Relaxed structures: Pnma SrHfO3(001) on R3m BaTiO3(11-20)

1 cell of SrHfO3(001) on 2 of BaTiO3(11-20), with [100] along [1-102]; the film is strained by −1.7% and −2.0% in the plane and +1.4% along its normal. The learned potential PET-MAD placed the film on the substrate, for up to three pairs of terminations. DFT then relaxed up to 6 Å on each side of the interface, with the rest of the substrate held and the rest of the film rigid, and the same atoms of each slab alone.

The interface (14 Ba, 14 Hf, 84 O, 14 Sr and 14 Ti atoms), relaxed in r2SCAN+rVV10:
140
Lattice="0.0153 5.6645 0 -8.0031 0 0 0 0 53.76" pbc="T T F"
O -6.028 4.232 7.086
O -2.026 4.232 7.086
Ba -4.006 5.642 8.118
Ba -0.004 5.642 8.118
O -4.043 2.667 8.261
O -0.041 2.667 8.261
Ti -5.999 3.031 8.341
Ti -1.997 3.031 8.341
O -6.046 1.244 9.602
O -2.044 1.244 9.602
O -6.033 4.158 9.752
O -2.031 4.158 9.752
Ti -5.945 0.079 11.06
Ti -1.943 0.079 11.06
Ba -3.997 2.823 11.116
Ba 0.005 2.823 11.116
O -4.062 5.612 11.063
O -0.061 5.612 11.063
O -6.042 1.338 12.481
O -2.04 1.338 12.481
O -6.034 4.17 12.516
O -2.033 4.17 12.516
O -4.062 2.771 13.912
O -0.06 2.771 13.912
Ti -5.956 2.886 13.912
Ti -1.955 2.886 13.912
Ba -3.989 5.661 13.912
Ba 0.013 5.661 13.912
O -6.042 1.338 15.343
O -2.04 1.338 15.343
O -6.034 4.17 15.308
O -2.033 4.17 15.308
Ti -5.964 0.054 16.739
Ti -1.962 0.054 16.739
Ba -3.997 2.829 16.739
Ba 0.005 2.829 16.739
O -4.054 5.604 16.739
O -0.053 5.604 16.739
O -6.042 1.338 18.134
O -2.04 1.338 18.134
O -6.034 4.17 18.17
O -2.033 4.17 18.17
O -4.062 2.771 19.566
O -0.06 2.771 19.566
Ti -5.956 2.886 19.566
Ti -1.955 2.886 19.566
Ba -3.989 5.661 19.566
Ba 0.013 5.661 19.566
O -6.041 1.329 20.996
O -2.044 1.329 20.995
O -6.032 4.162 20.962
O -2.037 4.162 20.961
Ti -5.957 0.04 22.388
Ti -1.947 0.042 22.388
Ba -3.991 2.822 22.388
Ba 0.008 2.825 22.402
O -4.064 5.608 22.401
O -0.061 5.598 22.366
O -6.069 1.335 23.778
O -2.013 1.337 23.779
O -6.05 4.18 23.839
O -2.025 4.181 23.841
O -4.064 2.742 25.151
Ti -5.908 2.824 25.238
Ti -1.957 2.829 25.249
Ba -3.99 5.624 25.171
Ba 0.015 5.641 25.158
O -0.081 2.809 25.32
O -5.984 1.398 26.6
O -2.116 1.393 26.596
O -5.87 4.08 26.694
O -2.195 4.075 26.695
O -0.019 5.421 27.801
Sr -4.009 2.736 27.977
Sr -0.003 2.826 27.96
Hf -6.045 5.638 28.123
Hf -1.987 5.639 28.121
O -4.034 0.031 28.375
O -6.398 1.493 29.43
O -1.663 1.504 29.418
O -6.23 4.357 29.719
O -1.821 4.367 29.725
O -4.026 2.758 30.532
Sr -0.032 0.021 30.985
Hf -6.022 2.759 31.014
Hf -2.028 2.762 31.011
Sr -4.015 5.49 31.002
O -0.024 2.749 31.451
O -5.722 1.176 32.308
O -2.338 1.185 32.311
O -5.713 4.005 32.635
O -2.334 4.018 32.626
O -0.016 5.505 33.491
Sr -4.027 2.646 33.911
Sr -0.024 2.877 33.948
Hf -6.019 5.593 33.93
Hf -2.017 5.592 33.929
O -4.036 0.005 34.365
O -6.342 1.515 35.222
O -1.716 1.502 35.232
O -1.715 4.335 35.547
O -6.33 4.348 35.556
O -4.028 2.829 36.413
Sr -0.033 0.043 36.832
Hf -6.027 2.761 36.85
Hf -2.026 2.76 36.851
Sr -4.018 5.479 36.869
O -0.024 2.681 37.287
O -5.726 1.172 38.142
O -2.337 1.185 38.152
O -5.713 4.005 38.477
O -2.334 4.018 38.468
O -0.016 5.505 39.333
Sr -4.027 2.646 39.753
Sr -0.024 2.877 39.789
Hf -6.019 5.593 39.772
Hf -2.017 5.592 39.771
O -4.036 0.005 40.207
O -6.342 1.515 41.064
O -1.716 1.502 41.074
O -6.33 4.348 41.398
O -1.715 4.335 41.388
O -4.031 2.739 42.261
Sr -0.043 0.01 42.726
Hf -2.027 2.736 42.701
Hf -6.027 2.804 42.711
Sr -3.986 5.552 42.673
O -0.027 2.725 43.117
O -5.826 1.059 43.848
O -2.381 4.256 44.037
O -2.24 1.355 44.226
O -5.761 3.97 44.398
O -0.016 5.53 45.502
Hf -5.985 0.143 45.574
Sr -0.009 2.762 45.619
Hf -2.071 5.299 45.642
Sr -3.997 2.699 45.757
O -4.007 5.646 46.077
O -6.105 1.795 46.581
O -1.955 3.657 46.672

The strained slab of Pnma SrHfO3(001) alone (14 Hf, 42 O and 14 Sr atoms), relaxed in r2SCAN+rVV10:
70
Lattice="0.0153 5.6645 0 -8.0031 0 0 0 0 33.6" pbc="T T F"
O -2.098 1.83 6.997
O -5.944 3.727 7.045
O -0.032 5.523 7.572
Sr -0.049 2.808 7.878
Hf -1.983 0.191 8.014
Sr -4.041 2.752 8.032
Hf -6.068 5.368 8.055
O -4.019 5.622 8.151
O -6.295 1.535 9.235
O -1.81 4.115 9.392
O -1.704 1.204 9.645
O -6.236 4.437 9.769
O -4.029 2.78 10.525
Hf -6.029 2.709 10.928
Hf -2.027 2.761 10.946
Sr -4.001 5.501 10.917
Sr -0.022 5.615 10.969
O -0.024 2.766 11.365
O -5.754 1.143 12.209
O -2.366 1.213 12.31
O -5.715 3.992 12.568
O -2.336 4.005 12.559
O -0.018 5.493 13.424
Sr -4.029 2.633 13.844
Sr -0.027 2.864 13.881
Hf -6.021 5.58 13.863
Hf -2.019 5.579 13.862
O -4.022 5.657 14.298
O -6.344 1.503 15.155
O -1.718 1.489 15.165
O -6.332 4.335 15.489
O -1.717 4.323 15.48
O -4.031 2.816 16.346
Sr -0.035 0.031 16.765
Hf -6.03 2.748 16.783
Hf -2.028 2.747 16.784
Sr -4.02 5.466 16.802
O -0.026 2.669 17.22
O -5.728 1.159 18.075
O -2.34 1.173 18.085
O -5.715 3.992 18.41
O -2.336 4.005 18.401
O -0.018 5.493 19.266
Sr -4.029 2.633 19.686
Sr -0.027 2.864 19.722
Hf -6.021 5.58 19.704
Hf -2.019 5.579 19.704
O -4.022 5.657 20.14
O -6.344 1.503 20.997
O -1.718 1.489 21.007
O -6.332 4.335 21.33
O -1.717 4.323 21.321
O -4.034 2.726 22.194
Hf -2.029 2.724 22.634
Hf -6.029 2.792 22.644
Sr -3.988 5.54 22.606
Sr -0.03 5.662 22.659
O -0.029 2.713 23.049
O -5.828 1.046 23.781
O -2.384 4.244 23.97
O -2.242 1.343 24.159
O -5.763 3.957 24.331
O -0.018 5.518 25.435
Hf -5.987 0.13 25.506
Sr -0.012 2.75 25.552
Hf -2.073 5.286 25.575
Sr -3.999 2.686 25.69
O -4.009 5.634 26.01
O -6.107 1.783 26.513
O -1.957 3.645 26.605

The interface (14 Ba, 14 Hf, 84 O, 14 Sr and 14 Ti atoms), relaxed in r2SCAN+rVV10:
140
Lattice="0.0153 5.6645 0 -8.0031 0 0 0 0 53.76" pbc="T T F"
O -6.028 4.232 7.149
O -2.026 4.232 7.149
Ba -4.006 5.642 8.181
Ba -0.004 5.642 8.181
O -4.043 2.667 8.324
O -0.041 2.667 8.324
Ti -5.999 3.031 8.404
Ti -1.997 3.031 8.404
O -6.046 1.244 9.665
O -2.044 1.244 9.665
O -6.033 4.158 9.815
O -2.031 4.158 9.815
Ti -5.945 0.079 11.122
Ti -1.943 0.079 11.122
O -4.062 5.612 11.126
O -0.061 5.612 11.126
Ba -3.997 2.823 11.179
Ba 0.005 2.823 11.179
O -6.042 1.338 12.543
O -2.04 1.338 12.543
O -6.034 4.17 12.579
O -2.033 4.17 12.579
O -4.062 2.771 13.975
O -0.06 2.771 13.975
Ti -5.956 2.886 13.975
Ti -1.955 2.886 13.975
Ba -3.989 5.661 13.975
Ba 0.013 5.661 13.975
O -6.042 1.338 15.406
O -2.04 1.338 15.406
O -6.034 4.17 15.37
O -2.033 4.17 15.37
Ti -5.964 0.054 16.801
Ti -1.962 0.054 16.801
Ba -3.997 2.829 16.801
Ba 0.005 2.829 16.801
O -4.054 5.604 16.801
O -0.053 5.604 16.801
O -6.042 1.338 18.197
O -2.04 1.338 18.197
O -6.034 4.17 18.232
O -2.033 4.17 18.232
O -4.062 2.771 19.628
O -0.06 2.771 19.628
Ti -5.956 2.886 19.628
Ti -1.955 2.886 19.628
Ba -3.989 5.661 19.628
Ba 0.013 5.661 19.628
O -6.033 4.167 21.019
O -2.036 4.166 21.019
O -6.04 1.332 21.065
O -2.047 1.332 21.064
Ba -3.991 2.821 22.447
O -0.061 5.608 22.429
Ti -5.956 0.033 22.454
Ti -1.947 0.033 22.454
Ba 0.008 2.818 22.459
O -4.065 5.604 22.465
O -6.058 1.327 23.864
O -2.026 1.324 23.864
O -6.064 4.174 23.87
O -2.009 4.171 23.874
O -4.064 2.798 25.208
Ba -3.99 5.649 25.236
Ba 0.014 5.629 25.222
Ti -5.911 2.837 25.293
Ti -1.958 2.837 25.304
O -0.081 2.758 25.378
O -5.955 4.161 26.662
O -2.121 4.162 26.661
O -5.894 1.478 26.757
O -2.194 1.48 26.758
O -0.035 0.082 27.861
Sr -0.006 2.749 28.018
Sr -4.011 2.833 28.036
Hf -6.044 5.616 28.187
Hf -1.992 5.616 28.188
O -4.021 5.526 28.444
O -6.373 4.063 29.484
O -1.675 4.051 29.474
O -6.261 1.2 29.783
O -1.813 1.189 29.792
O -4.027 2.768 30.593
Sr -0.019 5.53 31.048
Sr -4.036 0.077 31.069
Hf -6.023 2.802 31.072
Hf -2.03 2.803 31.072
O -0.025 2.822 31.514
O -5.708 4.372 32.375
O -2.335 4.381 32.366
O -5.719 1.538 32.687
O -2.34 1.551 32.697
O -0.034 0.051 33.552
Sr -0.026 2.679 34.009
Sr -4.026 2.91 33.972
Hf -6.021 5.629 33.99
Hf -2.019 5.628 33.991
O -4.017 5.551 34.426
O -1.711 4.041 35.283
O -6.337 4.054 35.294
O -6.338 1.221 35.608
O -1.723 1.208 35.617
O -4.025 2.727 36.474
Sr -4.035 0.077 36.93
Hf -6.027 2.796 36.912
Hf -2.026 2.795 36.911
Sr -0.017 5.513 36.893
O -0.026 2.875 37.348
O -5.716 4.371 38.213
O -2.327 4.384 38.203
O -5.719 1.538 38.529
O -2.34 1.551 38.538
O -0.034 0.051 39.394
Sr -4.026 2.91 39.814
Hf -6.021 5.629 39.832
Hf -2.019 5.628 39.833
Sr -0.026 2.679 39.85
O -4.017 5.551 40.268
O -1.711 4.041 41.125
O -6.337 4.054 41.135
O -6.338 1.221 41.449
O -1.723 1.208 41.459
O -4.026 2.723 42.349
Sr -4.034 0.101 42.723
Hf -6.034 2.767 42.779
Hf -2.017 2.765 42.778
Sr -0.014 5.517 42.757
O -0.024 2.957 43.204
O -5.751 4.49 43.931
O -2.288 4.492 43.927
O -5.838 1.546 44.401
O -2.223 1.547 44.402
Hf -2.072 5.4 45.649
O -0.033 0.145 45.685
Sr -0.024 2.655 45.711
Hf -5.966 5.4 45.652
Sr -4.026 2.675 45.843
O -4.035 0.199 46.154
O -6.072 3.73 46.609
O -1.978 3.729 46.607

The strained slab of Pnma SrHfO3(001) alone (14 Hf, 42 O and 14 Sr atoms), relaxed in r2SCAN+rVV10:
70
Lattice="0.0153 5.6645 0 -8.0031 0 0 0 0 33.6" pbc="T T F"
O -5.989 1.834 7.102
O -2.08 1.835 7.105
O -0.022 5.371 7.554
Sr -0.03 2.902 7.856
Sr -4.033 2.922 8
O -4.023 5.447 8.045
Hf -6.095 0.17 8.066
Hf -1.98 0.171 8.068
O -6.221 4.036 9.317
O -1.834 4.036 9.317
O -6.322 1.09 9.776
O -1.748 1.089 9.779
O -4.03 2.607 10.497
Hf -6.022 2.801 10.94
Hf -2.038 2.803 10.941
Sr -4.039 0.053 10.956
Sr -0.02 5.462 10.99
O -0.028 2.863 11.368
O -5.702 4.345 12.261
O -2.349 4.354 12.256
O -5.722 1.523 12.577
O -2.343 1.536 12.587
O -0.037 0.036 13.443
Sr -0.029 2.664 13.899
Sr -4.029 2.895 13.863
Hf -6.024 5.614 13.88
Hf -2.022 5.612 13.881
O -4.021 5.536 14.317
O -6.34 4.039 15.184
O -1.714 4.026 15.174
O -6.341 1.206 15.498
O -1.726 1.193 15.507
O -4.028 2.712 16.364
Sr -4.038 0.062 16.82
Hf -6.031 2.781 16.802
Hf -2.029 2.78 16.802
Sr -0.021 5.498 16.784
O -0.029 2.86 17.238
O -5.719 4.356 18.104
O -2.33 4.369 18.094
O -5.722 1.523 18.419
O -2.343 1.536 18.428
O -0.037 0.036 19.284
Sr -0.029 2.664 19.741
Sr -4.029 2.895 19.704
Hf -6.024 5.614 19.722
Hf -2.022 5.612 19.723
O -4.021 5.536 20.158
O -6.34 4.039 21.026
O -1.714 4.026 21.015
O -6.341 1.206 21.34
O -1.726 1.193 21.349
O -4.029 2.707 22.24
Sr -4.037 0.086 22.614
Sr -0.018 5.502 22.647
Hf -2.02 2.75 22.668
Hf -6.037 2.752 22.669
O -0.027 2.942 23.095
O -5.755 4.475 23.821
O -2.292 4.476 23.818
O -5.841 1.53 24.292
O -2.226 1.532 24.292
Hf -5.969 5.385 25.542
Hf -2.075 5.385 25.54
O -0.036 0.13 25.576
Sr -0.027 2.64 25.602
Sr -4.029 2.66 25.734
O -4.038 0.183 26.044
O -6.075 3.715 26.499
O -1.981 3.714 26.497
